Relaxed surfaces of Ta7C6N2Li2 (P-3m1)

Miller indices refer to the conventional cell with roughly a = 3.1 Å, c = 23.0 Å. A slab's termination, or an adsorbate's site, needn't be the most stable one. Unless it was free, the lattice is the bulk crystal's, which may come from another functional.

A (0001) slab (6 C, 2 Li, 2 N and 7 Ta atoms), relaxed in r2SCAN:
17
Lattice="3.136 0 0 -1.568 2.7158 0 0 0 34.8611" pbc="T T F"
Li 0 1.811 7.552
N 1.568 0.905 8.477
Ta 0 0 9.712
C 0 1.811 10.96
Ta 1.568 0.905 12.231
C 0 0 13.555
Ta 0 1.811 14.854
C 1.568 0.905 16.137
Ta 0 0 17.431
C 0 1.811 18.724
Ta 1.568 0.905 20.007
C 0 0 21.306
Ta 0 1.811 22.63
C 1.568 0.905 23.901
Ta 0 0 25.15
N 0 1.811 26.384
Li 1.568 0.905 27.309

A (01-13) slab (24 C, 8 Li, 8 N and 28 Ta atoms), relaxed in r2SCAN:
68
Lattice="3.136 0 0 -1.568 24.7528 0 0 0 29.7005" pbc="T T F"
Li 1.568 13.096 8.128
N 0 14.08 8.744
Ta 1.568 15.418 9.302
C 0 16.921 9.381
Ta 1.568 18.381 9.929
C 0 19.969 10.037
Ta 1.568 21.416 10.563
C 0 22.996 10.71
Li 0 13.693 10.811
N 1.568 14.94 11.24
Ta 1.568 24.48 11.218
C 1.568 1.286 11.348
Ta 0 16.46 11.679
Ta 0 2.784 11.868
C 1.568 4.336 11.988
C 1.568 17.93 11.95
Ta 0 19.398 12.339
Ta 0 5.814 12.521
C 1.568 7.395 12.646
C 1.568 20.994 12.556
Ta 0 22.492 13.044
Ta 0 8.831 13.219
C 1.568 24.044 13.21
N 1.568 10.26 13.445
Li 1.568 14.72 13.367
Ta 1.568 0.789 13.68
Li 0 11.563 13.821
N 0 15.976 13.806
C 0 2.345 13.859
Ta 1.568 17.425 14.055
Ta 1.568 3.847 14.32
C 0 5.399 14.511
C 0 18.975 14.494
Ta 1.568 20.54 14.72
Ta 1.568 6.895 14.98
C 0 8.459 15.207
C 0 22.035 15.189
Ta 1.568 23.587 15.38
Ta 1.568 10.01 15.646
C 1.568 0.337 15.842
N 0 11.458 15.895
Li 0 15.872 15.88
Ta 0 1.893 16.02
Li 1.568 12.715 16.334
N 1.568 17.174 16.256
C 1.568 3.39 16.49
Ta 0 18.604 16.481
Ta 0 4.942 16.656
C 1.568 6.441 17.145
C 1.568 20.039 17.055
Ta 0 21.621 17.179
Ta 0 8.037 17.362
C 1.568 23.098 17.712
C 1.568 9.505 17.75
Ta 0 24.65 17.832
Ta 0 10.974 18.021
C 0 1.396 18.352
Ta 1.568 2.955 18.482
N 1.568 12.494 18.461
Li 0 13.742 18.889
C 0 4.439 18.991
Ta 1.568 6.019 19.138
C 0 7.465 19.664
Ta 1.568 9.054 19.772
C 0 10.514 20.32
Ta 1.568 12.017 20.398
N 0 13.354 20.957
Li 1.568 14.339 21.573
